Relaxed structures: I4/mcm CuAl2(110) on P6/mmm YB2(10-11)

4 cells of CuAl2(110) on 5 of YB2(10-11), with [1-11] along [4-51-3]; the film is strained by −0.4% and −2.2% in the plane and +1.1% along its normal. The learned potential PET-MAD placed the film on the substrate, for up to three pairs of terminations. DFT then relaxed up to 6 Å on each side of the interface, with the rest of the substrate held and the rest of the film rigid, and the same atoms of each slab alone.

The interface (48 Al, 60 B, 24 Cu and 30 Y atoms), relaxed in r2SCAN+rVV10:
162
Lattice="-8.2395 -4.8007 0 8.2395 -4.8007 0 0 0 38.4" pbc="T T F"
Y -1.647 -8.563 6.812
Y 1.649 -8.563 6.812
Y -3.295 -3.763 6.812
Y 0.001 -3.763 6.812
Y 3.296 -3.763 6.812
B -3.293 -6.433 6.853
B 0.002 -6.433 6.853
B 3.298 -6.433 6.853
B -1.645 -1.632 6.853
B 1.65 -1.632 6.853
B -4.942 -5.883 7.318
B -1.647 -5.883 7.318
B 1.649 -5.883 7.318
B 4.945 -5.883 7.318
B 0.001 -1.083 7.318
B 0 -9.447 8.86
B -4.944 -4.646 8.86
B -1.648 -4.646 8.86
B 1.648 -4.646 8.86
B 4.944 -4.646 8.86
Y -3.296 -6.806 9.297
Y 0 -6.806 9.297
Y 3.296 -6.806 9.297
Y -1.648 -2.006 9.297
Y 1.648 -2.006 9.297
B -6.593 -4.107 9.585
B -3.297 -4.107 9.585
B -0.001 -4.107 9.585
B 3.295 -4.107 9.585
B 6.591 -4.107 9.585
B -1.647 -7.781 11.165
B 1.649 -7.781 11.165
B -3.294 -2.981 11.165
B 0.001 -2.981 11.165
B 3.297 -2.981 11.165
Y -4.944 -5.091 11.538
Y -1.648 -5.091 11.538
Y 1.648 -5.091 11.538
Y 4.944 -5.091 11.538
Y 0 -0.29 11.538
B -3.296 -7.208 11.921
B 0 -7.208 11.921
B 3.296 -7.208 11.921
B -1.648 -2.408 11.921
B 1.648 -2.408 11.921
B -3.296 -6.077 13.45
B 0 -6.077 13.45
B 3.296 -6.077 13.45
B -1.648 -1.276 13.45
B 1.648 -1.276 13.45
Y -1.648 -8.195 13.833
Y 1.648 -8.195 13.833
Y -3.296 -3.394 13.833
Y 0 -3.394 13.833
Y 3.296 -3.394 13.833
B -4.939 -5.513 14.207
B -1.65 -5.508 14.213
B 1.647 -5.515 14.207
B 4.947 -5.511 14.212
B -0.005 -0.71 14.206
B -4.942 -4.391 15.731
B 1.65 -4.391 15.733
B 0.001 -9.192 15.751
B -1.649 -4.381 15.763
B 4.944 -4.394 15.765
Y -3.281 -6.496 16.12
Y -0.016 -6.481 16.127
Y 3.299 -6.487 16.109
Y -1.65 -1.683 16.131
Y 1.648 -1.692 16.112
B -1.652 -8.63 16.511
B 1.633 -8.639 16.481
B -3.28 -3.821 16.493
B -0.019 -3.817 16.509
B 3.314 -3.837 16.496
B 1.643 -7.506 17.893
B -3.282 -2.708 17.949
B 3.312 -2.709 17.931
B -1.653 -7.537 18.003
B -0.002 -2.686 17.965
Y -4.906 -4.816 18.368
Y 1.626 -4.737 18.379
Y -0.012 -9.584 18.462
Y 4.956 -4.839 18.547
B 3.263 -6.925 18.638
Y -1.668 -4.775 18.575
B -3.28 -6.965 18.657
B 0.004 -6.932 18.686
B -1.634 -2.17 18.661
B 1.654 -2.12 18.666
Al 1.849 -7.799 20.049
Al -3.522 -2.852 20.177
Al 3.393 -2.908 20.156
Al -1.818 -7.686 20.281
Al -6.468 -5.692 20.637
Al 0.083 -5.911 20.688
Al 2.898 -5.484 20.787
Al -1.012 -1.958 20.765
Al -3.395 -5.578 21.275
Al 1.043 -3.494 21.676
Al 5.018 -5.808 22.161
Cu -1.142 -4.509 22.306
Cu 7.009 -4.545 22.293
Al 0.838 -8.18 22.408
Cu 4.955 -3.307 22.359
Cu 2.939 -2.083 22.51
Cu -3.217 -3.435 22.604
Cu 2.949 -7.032 22.713
Cu 0.743 -1.064 22.729
Cu 0.911 -5.712 22.894
Al -1.347 -6.862 23.309
Al -5.22 -4.629 23.46
Al 2.956 -4.466 23.483
Al -1.186 -2.261 23.521
Al -3.92 -6.907 24.725
Al -2.542 -4.626 24.729
Al 5.68 -4.529 24.682
Al 0.195 -9.392 24.806
Al 4.39 -6.936 24.792
Al 0.222 -4.481 24.846
Al 1.568 -2.208 24.778
Al 1.54 -7.074 24.851
Al -1.173 -7.003 26.103
Al -5.292 -4.603 26.103
Al 2.947 -4.603 26.103
Al -1.173 -2.202 26.103
Cu 2.947 -7.004 26.895
Cu 0.887 -5.803 26.901
Cu -1.173 -4.604 26.895
Cu 7.066 -4.604 26.895
Cu -3.233 -3.402 26.901
Cu 5.007 -3.402 26.901
Cu 2.947 -2.203 26.895
Cu 0.887 -1.002 26.901
Al 0.886 -8.202 27.675
Al -3.233 -5.802 27.675
Al 5.006 -5.802 27.675
Al 0.886 -3.402 27.675
Al -1.838 -8.186 29.01
Al -5.957 -5.785 29.01
Al -0.505 -5.824 29.009
Al 2.282 -5.785 29.01
Al -4.625 -3.424 29.009
Al -1.838 -3.385 29.01
Al 3.614 -3.424 29.009
Al -0.505 -1.024 29.009
Al 0.886 -8.204 30.391
Al -3.234 -5.803 30.391
Al 5.005 -5.803 30.391
Al 0.886 -3.403 30.391
Cu 2.947 -7.005 31.134
Cu 0.888 -5.805 31.125
Cu -1.173 -4.605 31.134
Cu 7.067 -4.605 31.134
Cu -3.232 -3.405 31.125
Cu 5.008 -3.405 31.125
Cu 2.947 -2.204 31.134
Cu 0.888 -1.004 31.125
Al -1.174 -7.002 31.596
Al -5.293 -4.602 31.596
Al 2.946 -4.602 31.596
Al -1.174 -2.202 31.596

The strained slab of I4/mcm CuAl2(110) alone (48 Al and 24 Cu atoms), relaxed in r2SCAN+rVV10:
72
Lattice="-8.2395 -4.8007 0 8.2395 -4.8007 0 0 0 25.6" pbc="T T F"
Al -1.869 -8.09 7.261
Al -5.989 -5.69 7.261
Al -0.508 -5.74 7.261
Al 2.251 -5.69 7.261
Al -4.628 -3.339 7.261
Al -1.869 -3.289 7.261
Al 3.611 -3.34 7.261
Al -0.508 -0.939 7.261
Al 0.871 -8.114 8.487
Al -3.248 -5.714 8.487
Al 4.991 -5.714 8.487
Al 0.872 -3.314 8.487
Cu 2.932 -6.914 9.416
Cu 0.871 -5.714 9.421
Cu -1.188 -4.514 9.416
Cu 7.051 -4.514 9.416
Cu -3.248 -3.314 9.421
Cu 4.991 -3.314 9.421
Cu 2.932 -2.114 9.416
Cu 0.872 -0.914 9.421
Al -1.188 -6.914 10.118
Al -5.308 -4.514 10.118
Al 2.932 -4.514 10.118
Al -1.188 -2.114 10.118
Al 0.213 -9.272 11.537
Al 1.533 -6.956 11.538
Al -3.907 -6.871 11.537
Al 4.333 -6.871 11.537
Al -2.587 -4.556 11.538
Al 5.652 -4.556 11.538
Al 0.213 -4.471 11.537
Al 1.533 -2.155 11.538
Al -1.185 -6.913 12.853
Al -5.305 -4.513 12.853
Al 2.934 -4.513 12.853
Al -1.185 -2.113 12.853
Cu 2.934 -6.914 13.645
Cu -1.186 -4.514 13.645
Cu 7.053 -4.514 13.645
Cu 2.934 -2.114 13.645
Cu 0.874 -5.713 13.651
Cu -3.245 -3.313 13.651
Cu 4.994 -3.313 13.651
Cu 0.874 -0.912 13.651
Al 0.874 -8.113 14.425
Al -3.246 -5.713 14.425
Al 4.993 -5.713 14.425
Al 0.873 -3.312 14.425
Al -1.851 -8.096 15.759
Al -5.97 -5.696 15.759
Al -0.518 -5.735 15.758
Al 2.269 -5.696 15.759
Al -4.638 -3.335 15.758
Al -1.851 -3.296 15.759
Al 3.602 -3.335 15.758
Al -0.518 -0.934 15.758
Al 0.873 -8.114 17.141
Al -3.247 -5.714 17.141
Al 4.993 -5.714 17.141
Al 0.873 -3.313 17.141
Cu 2.934 -6.916 17.884
Cu 0.875 -5.716 17.875
Cu -1.186 -4.515 17.884
Cu 7.054 -4.515 17.884
Cu -3.245 -3.315 17.875
Cu 4.995 -3.315 17.875
Cu 2.934 -2.115 17.884
Cu 0.875 -0.915 17.875
Al -1.187 -6.913 18.346
Al -5.306 -4.513 18.346
Al 2.933 -4.513 18.346
Al -1.187 -2.112 18.346

The interface (48 Al, 60 B, 24 Cu and 30 Y atoms), relaxed in r2SCAN+rVV10:
162
Lattice="-8.2395 -4.8007 0 8.2395 -4.8007 0 0 0 38.4" pbc="T T F"
Y -1.647 -8.563 6.702
Y 1.649 -8.563 6.702
B -3.293 -6.433 6.743
B 0.002 -6.433 6.743
B 3.298 -6.433 6.743
Y -3.295 -3.763 6.702
Y 0.001 -3.763 6.702
Y 3.296 -3.763 6.702
B -1.645 -1.632 6.743
B 1.65 -1.632 6.743
B -4.942 -5.883 7.208
B -1.647 -5.883 7.208
B 1.649 -5.883 7.208
B 4.945 -5.883 7.208
B 0.001 -1.083 7.208
B 0 -9.447 8.749
B -4.944 -4.646 8.749
B -1.648 -4.646 8.749
B 1.648 -4.646 8.749
B 4.944 -4.646 8.749
Y -3.296 -6.806 9.187
Y 0 -6.806 9.187
Y 3.296 -6.806 9.187
Y -1.648 -2.006 9.187
Y 1.648 -2.006 9.187
B -6.593 -4.107 9.475
B -3.297 -4.107 9.475
B -0.001 -4.107 9.475
B 3.295 -4.107 9.475
B 6.591 -4.107 9.475
B -1.647 -7.781 11.055
B 1.649 -7.781 11.055
B -3.294 -2.981 11.055
B 0.001 -2.981 11.055
B 3.297 -2.981 11.055
Y -4.944 -5.091 11.428
Y -1.648 -5.091 11.428
Y 1.648 -5.091 11.428
Y 4.944 -5.091 11.428
Y 0 -0.29 11.428
B -3.296 -7.208 11.81
B 0 -7.208 11.81
B 3.296 -7.208 11.81
B -1.648 -2.408 11.81
B 1.648 -2.408 11.81
B -3.296 -6.077 13.34
B 0 -6.077 13.34
B 3.296 -6.077 13.34
B -1.648 -1.276 13.34
B 1.648 -1.276 13.34
Y -1.648 -8.195 13.723
Y 1.648 -8.195 13.723
Y -3.296 -3.394 13.723
Y 0 -3.394 13.723
Y 3.296 -3.394 13.723
B -4.953 -5.508 14.1
B -1.643 -5.513 14.098
B 1.648 -5.506 14.097
B 4.951 -5.506 14.1
B -0.003 -0.713 14.102
B -0.003 -9.183 15.635
B -4.952 -4.397 15.639
B -1.642 -4.4 15.63
B 1.65 -4.392 15.644
B 4.948 -4.38 15.63
Y -3.306 -6.471 15.987
Y 0.008 -6.486 16.027
Y 3.303 -6.471 15.964
Y -1.64 -1.705 16.015
Y 1.643 -1.687 16.016
B -1.646 -8.619 16.385
B 1.635 -8.631 16.404
B -3.303 -3.849 16.382
B 0.008 -3.844 16.391
B 3.306 -3.836 16.401
B -1.653 -7.438 17.822
B -3.308 -2.735 17.834
B 0.001 -2.741 17.849
B 1.669 -7.479 17.86
B 3.298 -2.683 17.881
Y -0.071 -9.541 18.344
Y 4.997 -4.817 18.325
B 3.317 -7.009 18.381
Y -5.02 -4.803 18.393
Y -1.672 -4.751 18.403
Y 1.762 -4.813 18.398
B -3.254 -6.886 18.458
B -1.636 -2.141 18.547
B 0.011 -6.9 18.613
B 1.574 -2.14 18.559
Cu -1.788 -7.368 19.983
Cu 0.114 -3.147 20.001
Al -3.658 -2.791 20.144
Al 3.791 -2.816 20.088
Al 0.115 -5.616 20.691
Cu -1.61 -1.592 20.683
Al 1.001 -1.035 20.722
Cu 0.537 -8.008 20.802
Cu -3.412 -5.454 20.837
Cu 4.364 -5.171 21.031
Cu -5.516 -4.175 21.216
Cu 2.134 -4.018 21.282
Al -1.673 -3.949 21.723
Al 2.441 -6.547 21.777
Al 6.658 -4.217 21.78
Al -5.297 -6.51 22.255
Al -2.776 -6.643 23.036
Al 5.267 -6.496 22.985
Al -0.223 -1.94 23.008
Al -0.114 -6.893 23.091
Al -7.019 -4.433 23.183
Al -4.131 -4.107 23.211
Al 3.874 -4.079 23.217
Al 1.047 -4.476 23.338
Al -1.553 -4.21 24.443
Al 2.571 -6.648 24.49
Al 6.695 -4.231 24.482
Al 2.596 -1.852 24.798
Cu -1.514 -6.63 25.23
Cu -1.558 -1.818 25.242
Cu 0.524 -7.88 25.307
Cu -3.549 -5.414 25.314
Cu 4.633 -5.441 25.268
Cu 2.572 -4.266 25.348
Cu -5.635 -4.22 25.301
Cu 0.486 -3.03 25.285
Al 0.527 -5.44 26.09
Al -3.592 -3.04 26.09
Al 4.647 -3.04 26.09
Al 0.527 -0.639 26.09
Al -0.873 -7.878 27.412
Al 1.934 -7.801 27.412
Al -4.993 -5.477 27.412
Al 3.247 -5.477 27.412
Al -2.185 -5.401 27.412
Al 6.054 -5.401 27.412
Al -0.873 -3.077 27.412
Al 1.934 -3.001 27.412
Al 0.527 -5.441 28.803
Al -3.593 -3.041 28.803
Al 4.646 -3.041 28.803
Al 0.527 -0.641 28.803
Cu 0.529 -7.843 29.527
Cu -1.533 -6.643 29.531
Cu -3.591 -5.442 29.527
Cu 4.649 -5.442 29.527
Cu -5.652 -4.242 29.531
Cu 2.587 -4.242 29.531
Cu 0.529 -3.042 29.527
Cu -1.532 -1.842 29.531
Al 2.585 -6.643 30.454
Al -1.534 -4.243 30.454
Al 6.705 -4.243 30.454
Al 2.585 -1.843 30.454
Al -2.925 -6.658 31.687
Al -0.152 -6.631 31.691
Al -7.045 -4.258 31.687
Al 1.194 -4.258 31.687
Al -4.271 -4.23 31.691
Al 3.968 -4.23 31.691
Al -2.925 -1.857 31.687
Al -0.152 -1.83 31.691

The strained slab of I4/mcm CuAl2(110) alone (48 Al and 24 Cu atoms), relaxed in r2SCAN+rVV10:
72
Lattice="-8.2395 -4.8007 0 8.2395 -4.8007 0 0 0 25.6" pbc="T T F"
Al 0.53 -5.447 7.192
Al -3.59 -3.046 7.192
Al 4.65 -3.046 7.192
Al 0.53 -0.646 7.192
Cu 0.53 -7.847 7.7
Cu -1.53 -6.647 7.701
Cu -3.59 -5.447 7.7
Cu 4.65 -5.447 7.7
Cu -5.649 -4.247 7.701
Cu 2.59 -4.247 7.701
Cu 0.53 -3.046 7.699
Cu -1.53 -1.846 7.701
Al 2.59 -6.647 8.455
Al -1.53 -4.247 8.455
Al 6.71 -4.246 8.455
Al 2.59 -1.846 8.455
Al -2.915 -6.677 9.827
Al -0.144 -6.616 9.827
Al -7.035 -4.276 9.827
Al 1.205 -4.276 9.827
Al -4.264 -4.216 9.827
Al 3.976 -4.216 9.827
Al -2.915 -1.876 9.827
Al -0.144 -1.815 9.827
Al 2.589 -6.646 11.169
Al -1.53 -4.246 11.169
Al 6.709 -4.246 11.169
Al 2.589 -1.846 11.169
Cu -1.531 -6.647 11.949
Cu -5.65 -4.247 11.949
Cu 2.589 -4.247 11.95
Cu -1.531 -1.846 11.95
Cu 0.529 -7.847 11.958
Cu -3.59 -5.446 11.958
Cu 4.649 -5.447 11.958
Cu 0.529 -3.046 11.958
Al 0.528 -5.446 12.743
Al -3.592 -3.046 12.743
Al 4.648 -3.046 12.743
Al 0.528 -0.645 12.743
Al -0.873 -7.883 14.065
Al 1.935 -7.807 14.065
Al -4.992 -5.483 14.065
Al 3.247 -5.483 14.065
Al -2.185 -5.407 14.065
Al 6.055 -5.407 14.065
Al -0.873 -3.083 14.065
Al 1.935 -3.006 14.065
Al 0.527 -5.447 15.456
Al -3.592 -3.047 15.456
Al 4.647 -3.047 15.456
Al 0.527 -0.646 15.456
Cu 0.529 -7.848 16.179
Cu -1.532 -6.649 16.184
Cu -3.59 -5.448 16.179
Cu 4.649 -5.448 16.179
Cu -5.652 -4.248 16.184
Cu 2.588 -4.248 16.184
Cu 0.529 -3.048 16.179
Cu -1.532 -1.848 16.184
Al 2.586 -6.649 17.107
Al -1.534 -4.249 17.107
Al 6.706 -4.249 17.107
Al 2.586 -1.848 17.107
Al -2.925 -6.664 18.339
Al -0.151 -6.636 18.343
Al -7.044 -4.264 18.339
Al 1.195 -4.264 18.339
Al -4.271 -4.236 18.343
Al 3.969 -4.236 18.343
Al -2.925 -1.863 18.339
Al -0.151 -1.836 18.343
